Relaxed structures: P21/m ZrTe3(001) on Ia-3d Y3Al5O12(100)

6 cells of ZrTe3(001) on 1 of Y3Al5O12(100), with [100] along [001]; the film is strained by +1.2% and +0.5% in the plane and −0.1% along its normal. The learned potential PET-MAD placed the film on the substrate, for up to three pairs of terminations. DFT then relaxed up to 6 Å on each side of the interface, with the rest of the substrate held and the rest of the film rigid, and the same atoms of each slab alone.

The interface (70 Al, 168 O, 72 Te, 42 Y and 24 Zr atoms), relaxed in r2SCAN+rVV10:
376
Lattice="11.9803 0 0 0 11.9803 0 0 0 53.76" pbc="T T F"
O 3.439 8.163 6.747
Y 3.051 6.218 7.029
O 6.467 0.231 7.288
O 0.71 5.678 7.335
O 5.258 6.114 7.395
Al 8.244 7.058 7.403
O 7.055 8.278 7.668
O 9.736 7.795 7.843
O 8.181 5.45 7.946
O 1.259 9.338 7.929
O 10.672 3.393 7.993
O 4.756 2.677 8.09
O 2.217 1.452 8.242
Al 3.095 9.035 8.227
O 3.797 10.694 8.341
Al 6.03 1.472 8.357
Y 6.052 10.542 8.425
Al 11.917 4.566 8.469
Al 5.759 7.373 8.504
Y 0.175 7.465 8.49
Y 5.931 4.468 8.608
Y 0.064 1.6 8.679
O 7.38 2.679 8.774
Al 9.175 2.773 8.75
Al 3.051 2.941 8.753
O 9.759 1.133 8.915
O 3.469 4.728 8.868
Al 9.351 9.175 8.919
O 2.385 7.197 8.966
O 8.444 10.629 8.953
O 1.111 3.478 9.236
O 4.723 8.543 9.241
Al 0.687 10.15 9.313
O 11.035 9.409 9.443
O 11.26 5.708 9.706
Y 3.119 0.079 9.816
O 5.476 0.472 9.77
O 6.52 6.376 9.811
O 0.582 11.776 9.785
Al 2.938 5.939 10.045
Al 9.02 11.941 9.965
Y 8.964 5.95 10.062
O 2.216 9.74 10.329
O 3.353 2.392 10.445
O 9.313 3.623 10.367
O 8.681 8.306 10.368
O 5.647 4.16 10.942
O 6.375 10.197 10.937
O 11.594 1.82 10.991
O 0.379 7.727 11.025
O 7.821 0.639 11.146
O 1.749 5.366 11.222
O 4.16 6.527 11.191
O 10.181 11.38 11.216
Al 5.993 0 11.501
Al 5.955 6.003 11.546
Y 4.468 9.026 11.453
Al 0 0.039 11.593
Y 1.491 2.988 11.596
Al 4.508 2.977 11.605
Y 7.472 2.958 11.615
Al 10.475 3.022 11.587
Al 11.968 5.985 11.553
Al 7.481 8.982 11.552
Y 10.499 8.947 11.694
Al 1.443 8.953 11.681
O 7.78 5.383 11.921
O 10.187 6.591 11.942
O 4.196 11.361 11.886
O 1.763 0.623 11.965
O 5.641 1.784 12.226
O 11.581 4.232 12.186
O 6.319 7.794 12.165
O 0.322 10.181 12.244
O 9.354 2.389 12.779
O 3.363 3.601 12.779
O 2.627 8.379 12.779
O 8.617 9.591 12.779
Al 2.995 0 13.064
Y 8.985 0 13.064
Y 2.995 5.99 13.064
Al 8.985 5.99 13.064
O 11.374 0.368 13.348
O 5.384 5.622 13.348
O 0.606 6.359 13.348
O 6.596 11.612 13.348
O 1.213 2.627 13.955
O 7.203 3.363 13.955
O 10.768 8.617 13.955
O 4.777 9.354 13.955
O 3.601 1.213 14.193
O 9.591 4.777 14.193
O 8.379 7.203 14.193
O 2.389 10.768 14.193
Al 0 1.498 14.561
Y 5.99 1.498 14.561
Al 2.995 2.995 14.561
Al 8.985 2.995 14.561
Y 0 4.493 14.561
Al 5.99 4.493 14.561
Al 0 7.488 14.561
Y 5.99 7.488 14.561
Al 2.995 8.985 14.561
Al 8.985 8.985 14.561
Y 0 10.483 14.561
Al 5.99 10.483 14.561
O 8.379 1.213 14.93
O 2.389 4.777 14.93
O 3.601 7.203 14.93
O 9.591 10.768 14.93
O 10.768 2.627 15.167
O 4.777 3.363 15.167
O 1.213 8.617 15.167
O 7.203 9.354 15.167
O 0.606 0.368 15.774
O 6.596 5.622 15.774
O 11.374 6.359 15.774
O 5.384 11.612 15.774
Y 2.995 0 16.059
Al 8.985 0 16.059
Al 2.995 5.99 16.059
Y 8.985 5.99 16.059
O 2.627 2.389 16.344
O 8.617 3.601 16.344
O 9.354 8.379 16.344
O 3.363 9.591 16.344
O 6.359 1.782 16.95
O 0.368 4.208 16.95
O 5.622 7.772 16.95
O 11.612 10.198 16.95
O 10.198 0.606 17.188
O 4.208 5.384 17.188
O 1.782 6.596 17.188
O 7.772 11.374 17.188
Al 0 0 17.556
Al 5.99 0 17.556
Al 1.498 2.995 17.556
Y 4.493 2.995 17.556
Al 7.488 2.995 17.556
Y 10.483 2.995 17.556
Al 0 5.99 17.556
Al 5.99 5.99 17.556
Y 1.498 8.985 17.556
Al 4.493 8.985 17.556
Y 7.488 8.985 17.556
Al 10.483 8.985 17.556
O 4.208 0.606 17.925
O 10.198 5.384 17.925
O 7.772 6.596 17.925
O 1.782 11.374 17.925
O 0.368 1.782 18.162
O 6.359 4.208 18.162
O 11.612 7.772 18.162
O 5.622 10.198 18.162
O 8.617 2.389 18.769
O 2.627 3.601 18.769
O 3.363 8.379 18.769
O 9.354 9.591 18.769
Al 2.995 0 19.054
Y 8.985 0 19.054
Y 2.995 5.99 19.054
Al 8.985 5.99 19.054
O 6.596 0.368 19.339
O 0.606 5.622 19.339
O 5.384 6.359 19.339
O 11.374 11.612 19.339
O 4.777 2.627 19.945
O 10.768 3.363 19.945
O 7.203 8.617 19.945
O 1.213 9.354 19.945
O 2.389 1.213 20.183
O 8.379 4.777 20.183
O 9.591 7.203 20.183
O 3.601 10.768 20.183
Y 0 1.498 20.551
Al 5.99 1.498 20.551
Al 2.995 2.995 20.551
Al 8.985 2.995 20.551
Al 0 4.493 20.551
Y 5.99 4.493 20.551
Y 0 7.488 20.551
Al 5.99 7.488 20.551
Al 2.995 8.985 20.551
Al 8.985 8.985 20.551
Al 0 10.483 20.551
Y 5.99 10.483 20.551
O 9.591 1.213 20.92
O 3.601 4.777 20.92
O 2.389 7.203 20.92
O 8.379 10.768 20.92
O 7.203 2.627 21.157
O 1.213 3.363 21.157
O 4.777 8.617 21.157
O 10.768 9.354 21.157
O 5.384 0.368 21.764
O 11.374 5.622 21.764
O 6.596 6.359 21.764
O 0.606 11.612 21.764
Y 2.995 0 22.049
Al 8.985 0 22.049
Al 2.995 5.99 22.049
Y 8.985 5.99 22.049
O 3.363 2.389 22.334
O 9.354 3.601 22.334
O 8.617 8.379 22.334
O 2.627 9.591 22.334
O 5.645 4.201 22.893
O 0.346 7.776 22.914
O 6.351 10.191 22.921
O 11.64 1.77 22.97
O 7.774 0.609 23.166
O 1.773 5.383 23.187
O 4.207 6.6 23.182
O 10.211 11.399 23.195
Y 1.523 3.035 23.525
Al 4.512 3.006 23.497
Y 7.479 2.991 23.509
Al 10.508 3.003 23.499
Al 1.483 8.974 23.505
Y 4.485 8.977 23.534
Al 0.036 11.95 23.529
Al 5.966 11.972 23.532
Al 0.024 5.996 23.563
Al 5.96 5.992 23.551
Al 7.485 8.993 23.554
Y 10.471 8.966 23.559
O 7.773 5.376 23.9
O 10.205 6.575 23.92
O 4.182 11.405 23.935
O 1.774 0.563 23.956
O 5.629 1.797 24.121
O 11.604 4.188 24.201
O 6.349 7.793 24.181
O 0.356 10.175 24.161
O 9.401 2.316 24.688
O 3.381 3.625 24.667
O 2.62 8.373 24.675
O 8.646 9.637 24.728
Al 8.981 5.964 25.039
Y 8.954 11.938 25.042
Al 2.989 11.977 25.174
O 5.393 5.594 25.305
Y 3 6.001 25.27
O 0.572 6.392 25.337
O 6.596 11.634 25.262
O 11.345 0.248 25.446
O 1.235 2.471 25.948
O 7.204 3.336 25.914
O 10.764 8.723 26.047
O 4.692 9.588 26.035
O 8.518 7.248 26.121
O 3.64 1.277 26.19
O 9.435 4.729 26.231
O 2.302 10.729 26.216
Al 11.773 1.663 26.281
Al 9.004 2.948 26.342
Y 5.868 1.545 26.444
Al 3.087 3.045 26.362
Al 2.952 8.953 26.371
Y 5.93 7.478 26.53
Y 0.163 10.395 26.515
Al 6.082 10.504 26.531
Al 6.025 4.522 26.562
Y 0.058 4.554 26.588
Al 11.937 7.476 26.605
Al 8.921 9.026 26.576
O 2.237 4.585 26.82
O 3.759 7.379 26.806
O 8.342 1.35 26.953
O 7.16 9.239 26.957
O 9.308 10.811 27.05
O 10.695 2.693 27.084
O 4.777 3.396 27.072
O 1.252 8.573 27.056
O 6.793 5.675 27.63
O 11.213 6.294 27.674
O 6.412 11.712 27.814
Al 8.191 11.871 27.911
Y 8.973 6.152 27.967
O 9.2 8.297 28.436
Te 0.316 0.133 29.913
Te 3.144 0.181 30.102
Te 0.38 4.186 30.176
Te 3.143 4.178 30.16
Te 0.419 8.157 30.199
Te 3.247 8.165 30.207
Te 9.147 4.056 30.29
Te 6.345 8.166 30.278
Te 9.152 0.159 30.351
Te 6.348 4.144 30.407
Te 9.362 8.305 30.427
Te 6.191 0.235 30.701
Zr 1.734 2.16 31.846
Zr 1.778 10.134 31.839
Zr 1.795 6.199 31.892
Zr 7.761 6.205 31.958
Zr 7.681 10.135 32.019
Zr 7.749 2.173 32.108
Te 4.684 2.167 33.068
Te 10.762 2.163 33.063
Te 4.742 6.162 33.062
Te 10.749 6.176 33.057
Te 4.7 10.152 33.082
Te 10.756 10.157 33.066
Te 1.733 0.171 34.057
Te 1.761 4.156 34.071
Te 1.77 8.176 34.1
Te 7.763 0.161 34.211
Te 7.744 4.212 34.177
Te 7.736 8.149 34.171
Zr 4.738 0.176 35.245
Zr 10.728 0.176 35.245
Zr 4.738 4.17 35.245
Zr 10.728 4.17 35.245
Zr 4.738 8.163 35.245
Zr 10.728 8.163 35.245
Te 0.159 2.179 36.92
Te 6.149 2.179 36.92
Te 0.159 6.172 36.92
Te 6.149 6.172 36.92
Te 0.159 10.166 36.92
Te 6.149 10.166 36.92
Te 3.378 2.167 36.987
Te 9.368 2.167 36.987
Te 3.378 6.16 36.987
Te 9.368 6.16 36.987
Te 3.378 10.153 36.987
Te 9.368 10.153 36.987
Te 1.713 0.175 40.304
Te 7.703 0.175 40.304
Te 1.713 4.169 40.304
Te 7.703 4.169 40.304
Te 1.713 8.162 40.304
Te 7.703 8.162 40.304
Te 4.946 0.18 40.392
Te 10.936 0.18 40.392
Te 4.946 4.173 40.392
Te 10.936 4.173 40.392
Te 4.946 8.166 40.392
Te 10.936 8.166 40.392
Zr 0.367 2.174 42.061
Zr 6.357 2.174 42.061
Zr 0.367 6.168 42.061
Zr 6.357 6.168 42.061
Zr 0.367 10.161 42.061
Zr 6.357 10.161 42.061
Te 3.347 2.173 43.167
Te 9.337 2.173 43.167
Te 3.347 6.167 43.167
Te 9.337 6.167 43.167
Te 3.347 10.16 43.167
Te 9.337 10.16 43.167
Te 0.361 0.176 44.248
Te 6.351 0.176 44.248
Te 0.361 4.169 44.248
Te 6.351 4.169 44.248
Te 0.361 8.163 44.248
Te 6.351 8.163 44.248
Zr 3.345 0.177 45.355
Zr 9.336 0.177 45.355
Zr 3.345 4.171 45.355
Zr 9.336 4.171 45.355
Zr 3.345 8.164 45.355
Zr 9.336 8.164 45.355
Te 4.743 2.18 47.044
Te 10.733 2.18 47.044
Te 4.743 6.174 47.044
Te 10.733 6.174 47.044
Te 4.743 10.167 47.044
Te 10.733 10.167 47.044
Te 1.976 2.171 47.065
Te 7.966 2.171 47.065
Te 1.976 6.164 47.065
Te 7.966 6.164 47.065
Te 1.976 10.158 47.065
Te 7.966 10.158 47.065

The strained slab of P21/m ZrTe3(001) alone (72 Te and 24 Zr atoms), relaxed in r2SCAN+rVV10:
96
Lattice="11.9803 0 0 0 11.9803 0 0 0 30.24" pbc="T T F"
Te 0.34 0.202 6.7
Te 3.083 0.196 6.696
Te 6.33 0.202 6.701
Te 9.073 0.196 6.696
Te 0.339 4.195 6.703
Te 3.082 4.189 6.694
Te 6.329 4.196 6.703
Te 9.072 4.19 6.694
Te 0.34 8.188 6.701
Te 3.083 8.183 6.695
Te 6.33 8.189 6.701
Te 9.072 8.183 6.695
Zr 1.714 2.195 8.433
Zr 7.705 2.195 8.433
Zr 1.714 6.188 8.433
Zr 7.705 6.189 8.433
Zr 1.714 10.182 8.433
Zr 7.704 10.182 8.433
Te 4.705 2.191 9.525
Te 10.695 2.191 9.525
Te 4.705 6.184 9.525
Te 10.695 6.184 9.525
Te 4.705 10.178 9.525
Te 10.695 10.178 9.525
Te 1.715 0.199 10.606
Te 7.705 0.199 10.606
Te 1.715 4.192 10.606
Te 7.705 4.192 10.606
Te 1.715 8.185 10.606
Te 7.705 8.186 10.606
Zr 4.705 0.194 11.707
Zr 10.695 0.194 11.707
Zr 4.705 4.187 11.707
Zr 10.695 4.187 11.707
Zr 4.705 8.181 11.707
Zr 10.695 8.181 11.707
Te 0.126 2.197 13.381
Te 3.344 2.184 13.448
Te 6.116 2.197 13.381
Te 9.334 2.184 13.448
Te 0.126 6.19 13.381
Te 3.344 6.178 13.448
Te 6.116 6.19 13.381
Te 9.334 6.178 13.448
Te 0.126 10.184 13.381
Te 3.344 10.171 13.448
Te 6.116 10.184 13.381
Te 9.334 10.171 13.448
Te 1.679 0.193 16.765
Te 7.67 0.193 16.765
Te 1.679 4.186 16.765
Te 7.67 4.186 16.765
Te 1.679 8.18 16.765
Te 7.67 8.18 16.765
Te 4.912 0.198 16.853
Te 10.902 0.198 16.853
Te 4.912 4.191 16.853
Te 10.902 4.191 16.853
Te 4.912 8.184 16.853
Te 10.902 8.184 16.853
Zr 0.334 2.192 18.522
Zr 6.324 2.192 18.522
Zr 0.334 6.186 18.522
Zr 6.324 6.186 18.522
Zr 0.334 10.179 18.522
Zr 6.324 10.179 18.522
Te 3.314 2.191 19.628
Te 9.304 2.191 19.628
Te 3.314 6.185 19.628
Te 9.304 6.185 19.628
Te 3.314 10.178 19.628
Te 9.304 10.178 19.628
Te 0.327 0.194 20.709
Te 6.318 0.194 20.709
Te 0.327 4.187 20.709
Te 6.318 4.187 20.709
Te 0.327 8.181 20.709
Te 6.318 8.181 20.709
Zr 3.312 0.195 21.816
Zr 9.302 0.195 21.816
Zr 3.312 4.189 21.816
Zr 9.302 4.189 21.816
Zr 3.312 8.182 21.816
Zr 9.302 8.182 21.816
Te 1.943 2.189 23.526
Te 4.71 2.198 23.505
Te 7.933 2.189 23.526
Te 10.7 2.198 23.505
Te 1.943 6.182 23.526
Te 4.71 6.192 23.505
Te 7.933 6.182 23.526
Te 10.7 6.192 23.505
Te 1.943 10.176 23.526
Te 4.71 10.185 23.505
Te 7.933 10.176 23.526
Te 10.7 10.185 23.505
